Relaxed structures: Fm-3m MgSe(100) on R-3m Bi2Te3(0001)

8 cells of MgSe(100) on 7 of Bi2Te3(0001), with [01-1] along [10-10]; the film is strained by −0.3% and −1.3% in the plane and +0.7% along its normal. The learned potential PET-MAD placed the film on the substrate, for up to three pairs of terminations. DFT then relaxed up to 6 Å on each side of the interface, with the rest of the substrate held and the rest of the film rigid, and the same atoms of each slab alone.

The interface (42 Bi, 56 Mg, 56 Se and 63 Te atoms), relaxed in r2SCAN+rVV10:
217
Lattice="0 7.6092 0 -15.3761 -3.8046 0 0 0 61.44" pbc="T T F"
Te -15.369 -3.8 6.569
Te -13.172 0.005 6.569
Te -8.779 0.005 6.569
Te -4.386 0.005 6.569
Te -10.976 3.81 6.569
Te -6.583 3.81 6.569
Te -2.189 3.81 6.569
Bi -13.173 -2.531 8.276
Bi -15.369 1.273 8.276
Bi -10.976 1.273 8.276
Bi -6.583 1.273 8.276
Bi -2.19 1.273 8.276
Bi -8.78 5.078 8.276
Bi -4.386 5.078 8.276
Te -15.373 -1.264 10.34
Te -10.979 -1.264 10.34
Te -6.586 -1.264 10.34
Te -13.176 2.54 10.34
Te -8.783 2.54 10.34
Te -4.39 2.54 10.34
Te -2.193 6.345 10.34
Bi -13.179 0 12.377
Bi -8.786 0 12.377
Bi -4.393 0 12.377
Bi 0 0 12.377
Bi -10.983 3.805 12.377
Bi -6.59 3.805 12.377
Bi -2.197 3.805 12.377
Te -13.179 -2.536 14.096
Te -10.983 1.268 14.096
Te -6.59 1.268 14.096
Te -2.197 1.268 14.096
Te -8.786 5.073 14.096
Te -4.393 5.073 14.096
Te 0 5.073 14.096
Te -10.983 -1.268 17.108
Te -6.59 -1.268 17.108
Te -13.179 2.536 17.108
Te -8.786 2.536 17.108
Te -4.393 2.536 17.108
Te 0 2.536 17.108
Te -2.197 6.341 17.108
Bi -13.18 0 18.827
Bi -8.786 0 18.827
Bi -4.393 0 18.827
Bi 0 0 18.827
Bi -10.983 3.805 18.827
Bi -6.59 3.805 18.827
Bi -2.197 3.805 18.827
Te -13.179 -2.536 20.866
Te -10.983 1.268 20.866
Te -6.59 1.268 20.866
Te -2.197 1.268 20.866
Te -8.786 5.073 20.866
Te -4.393 5.073 20.866
Te 0 5.073 20.866
Bi -10.983 -1.268 22.904
Bi -6.59 -1.268 22.904
Bi -13.179 2.536 22.904
Bi -8.786 2.536 22.904
Bi -4.393 2.536 22.904
Bi 0 2.536 22.904
Bi -2.197 6.341 22.904
Te -13.179 0 24.623
Te -8.786 0 24.623
Te -4.393 0 24.623
Te 0 0 24.623
Te -10.983 3.805 24.623
Te -6.59 3.805 24.623
Te -2.197 3.805 24.623
Te -13.179 -2.536 27.635
Te -10.983 1.268 27.635
Te -6.59 1.268 27.635
Te -2.197 1.268 27.635
Te -8.786 5.073 27.635
Te -4.393 5.073 27.635
Te 0 5.073 27.635
Bi -10.983 -1.268 29.354
Bi -6.59 -1.268 29.354
Bi -13.179 2.536 29.354
Bi -8.786 2.536 29.354
Bi -4.393 2.536 29.354
Bi 0 2.536 29.354
Bi -2.197 6.341 29.354
Te -13.187 -0.009 31.381
Te -8.8 -0.003 31.386
Te -4.406 0.007 31.393
Te -0.001 0.012 31.398
Te -10.973 3.811 31.393
Te -6.579 3.801 31.386
Te -2.193 3.795 31.381
Bi -13.191 -2.565 33.417
Bi -10.972 1.236 33.44
Bi -6.575 1.235 33.429
Bi -2.192 1.24 33.418
Bi -8.808 5.039 33.428
Bi -4.411 5.041 33.44
Bi -0.004 5.043 33.445
Te -10.954 -1.282 35.126
Te -6.555 -1.286 35.142
Te -13.198 2.515 35.146
Te -8.828 2.518 35.142
Te -4.428 2.523 35.126
Te -0.003 2.525 35.117
Te -2.186 6.319 35.147
Se -11.542 0.627 38.305
Se -7.697 0.629 38.299
Se -3.85 0.629 38.3
Se -0.007 0.63 38.302
Se -11.54 4.434 38.3
Se -7.693 4.433 38.299
Se -3.848 4.432 38.305
Se -0.007 4.431 38.309
Mg -13.462 -1.273 38.535
Mg -9.62 -1.273 38.507
Mg -5.775 -1.273 38.472
Mg -13.461 2.53 38.459
Mg -9.615 2.531 38.472
Mg -5.77 2.532 38.507
Mg -1.928 2.532 38.535
Mg -1.929 6.335 38.459
Se -13.46 -1.274 41.147
Se -9.616 -1.273 41.136
Se -5.773 -1.272 41.126
Mg -11.537 0.636 41.067
Mg -7.694 0.63 41.065
Mg -3.85 0.623 41.067
Mg -0.006 0.622 41.069
Se -13.459 2.533 41.124
Se -9.615 2.532 41.126
Se -5.771 2.531 41.136
Se -1.928 2.531 41.147
Mg -11.537 4.428 41.067
Mg -7.693 4.434 41.065
Mg -3.85 4.441 41.067
Mg -0.006 4.443 41.069
Se -1.928 6.337 41.124
Mg -13.458 -1.273 43.859
Mg -9.614 -1.273 43.859
Mg -5.77 -1.273 43.859
Se -11.536 0.629 43.859
Se -7.692 0.629 43.859
Se -3.848 0.629 43.859
Se -0.004 0.629 43.859
Mg -13.458 2.531 43.859
Mg -9.614 2.531 43.859
Mg -5.77 2.531 43.859
Mg -1.926 2.531 43.859
Se -11.536 4.434 43.859
Se -7.692 4.434 43.859
Se -3.848 4.434 43.859
Se -0.004 4.434 43.859
Mg -1.926 6.336 43.859
Se -13.458 -1.273 46.602
Se -9.614 -1.273 46.602
Se -5.77 -1.273 46.602
Mg -11.536 0.629 46.602
Mg -7.692 0.629 46.602
Mg -3.848 0.629 46.602
Mg -0.004 0.629 46.602
Se -13.458 2.531 46.602
Se -9.614 2.531 46.602
Se -5.77 2.531 46.602
Se -1.926 2.531 46.602
Mg -11.536 4.434 46.602
Mg -7.692 4.434 46.602
Mg -3.848 4.434 46.602
Mg -0.004 4.434 46.602
Se -1.926 6.336 46.602
Mg -13.458 -1.273 49.346
Mg -9.614 -1.273 49.346
Mg -5.77 -1.273 49.346
Se -11.536 0.629 49.346
Se -7.692 0.629 49.346
Se -3.848 0.629 49.346
Se -0.004 0.629 49.346
Mg -13.458 2.531 49.346
Mg -9.614 2.531 49.346
Mg -5.77 2.531 49.346
Mg -1.926 2.531 49.346
Se -11.536 4.434 49.346
Se -7.692 4.434 49.346
Se -3.848 4.434 49.346
Se -0.004 4.434 49.346
Mg -1.926 6.336 49.346
Se -13.459 -1.277 52.047
Se -9.615 -1.277 52.047
Se -5.771 -1.277 52.047
Se -13.459 2.528 52.047
Se -9.615 2.528 52.047
Se -5.771 2.528 52.047
Se -1.927 2.528 52.047
Se -1.927 6.333 52.047
Mg -11.536 0.629 52.156
Mg -7.691 0.629 52.156
Mg -3.848 0.629 52.156
Mg -0.003 0.629 52.156
Mg -11.536 4.433 52.156
Mg -7.691 4.433 52.156
Mg -3.848 4.433 52.156
Mg -0.003 4.433 52.156
Mg -13.461 -1.275 54.686
Mg -9.617 -1.275 54.686
Mg -5.773 -1.275 54.686
Mg -13.461 2.53 54.686
Mg -9.617 2.53 54.686
Mg -5.773 2.53 54.686
Mg -1.929 2.53 54.686
Mg -1.929 6.335 54.686
Se -11.539 0.625 54.905
Se -7.695 0.625 54.905
Se -3.85 0.625 54.905
Se -0.006 0.625 54.905
Se -11.539 4.43 54.905
Se -7.695 4.43 54.905
Se -3.85 4.43 54.905
Se -0.006 4.43 54.905

The strained slab of Fm-3m MgSe(100) alone (56 Mg and 56 Se atoms), relaxed in r2SCAN+rVV10:
112
Lattice="0 7.6092 0 -15.3761 -3.8046 0 0 0 30.24" pbc="T T F"
Se -11.535 0.633 6.795
Se -7.691 0.633 6.795
Se -3.847 0.633 6.795
Se -0.003 0.633 6.795
Se -11.535 4.438 6.795
Se -7.691 4.438 6.795
Se -3.847 4.438 6.795
Se -0.003 4.438 6.795
Mg -13.458 -1.269 7.037
Mg -9.614 -1.269 7.037
Mg -5.77 -1.269 7.037
Mg -13.458 2.536 7.037
Mg -9.613 2.536 7.037
Mg -5.769 2.535 7.037
Mg -1.926 2.535 7.037
Mg -1.926 6.34 7.037
Mg -11.535 0.634 9.565
Mg -7.691 0.634 9.566
Mg -3.847 0.634 9.565
Mg -0.003 0.634 9.565
Mg -11.535 4.438 9.566
Mg -7.691 4.438 9.565
Mg -3.847 4.439 9.565
Mg -0.003 4.438 9.565
Se -13.457 -1.269 9.662
Se -9.613 -1.269 9.662
Se -5.769 -1.269 9.662
Se -13.457 2.536 9.662
Se -9.613 2.536 9.662
Se -5.769 2.536 9.662
Se -1.925 2.536 9.662
Se -1.925 6.34 9.662
Mg -13.457 -1.267 12.376
Mg -9.613 -1.267 12.376
Mg -5.769 -1.267 12.376
Se -11.535 0.635 12.376
Se -7.691 0.635 12.376
Se -3.847 0.635 12.376
Se -0.003 0.635 12.376
Mg -13.457 2.537 12.376
Mg -9.613 2.537 12.376
Mg -5.769 2.537 12.376
Mg -1.925 2.537 12.376
Se -11.535 4.44 12.376
Se -7.691 4.44 12.376
Se -3.847 4.44 12.376
Se -0.003 4.44 12.376
Mg -1.925 6.342 12.376
Se -13.457 -1.267 15.12
Se -9.613 -1.267 15.12
Se -5.769 -1.267 15.12
Mg -11.535 0.635 15.12
Mg -7.691 0.635 15.12
Mg -3.847 0.635 15.12
Mg -0.003 0.635 15.12
Se -13.457 2.537 15.12
Se -9.613 2.537 15.12
Se -5.769 2.537 15.12
Se -1.925 2.537 15.12
Mg -11.535 4.44 15.12
Mg -7.691 4.44 15.12
Mg -3.847 4.44 15.12
Mg -0.003 4.44 15.12
Se -1.925 6.342 15.12
Mg -13.457 -1.267 17.863
Mg -9.613 -1.267 17.863
Mg -5.769 -1.267 17.863
Se -11.535 0.635 17.863
Se -7.691 0.635 17.863
Se -3.847 0.635 17.863
Se -0.003 0.635 17.863
Mg -13.457 2.537 17.863
Mg -9.613 2.537 17.863
Mg -5.769 2.537 17.863
Mg -1.925 2.537 17.863
Se -11.535 4.44 17.863
Se -7.691 4.44 17.863
Se -3.847 4.44 17.863
Se -0.003 4.44 17.863
Mg -1.925 6.342 17.863
Se -13.457 -1.271 20.565
Se -9.613 -1.271 20.565
Se -5.769 -1.271 20.565
Se -13.457 2.534 20.565
Se -9.613 2.534 20.565
Se -5.769 2.534 20.565
Se -1.925 2.534 20.565
Se -1.925 6.339 20.565
Mg -11.534 0.635 20.673
Mg -7.69 0.635 20.673
Mg -3.846 0.635 20.673
Mg -0.002 0.635 20.673
Mg -11.534 4.439 20.673
Mg -7.69 4.439 20.673
Mg -3.846 4.439 20.673
Mg -0.002 4.439 20.673
Mg -13.46 -1.269 23.203
Mg -9.616 -1.269 23.203
Mg -5.772 -1.269 23.203
Mg -13.46 2.536 23.203
Mg -9.616 2.536 23.203
Mg -5.772 2.536 23.203
Mg -1.928 2.536 23.203
Mg -1.928 6.34 23.203
Se -11.537 0.631 23.422
Se -7.693 0.631 23.422
Se -3.849 0.631 23.422
Se -0.005 0.631 23.422
Se -11.537 4.436 23.422
Se -7.693 4.436 23.422
Se -3.849 4.436 23.422
Se -0.005 4.436 23.422
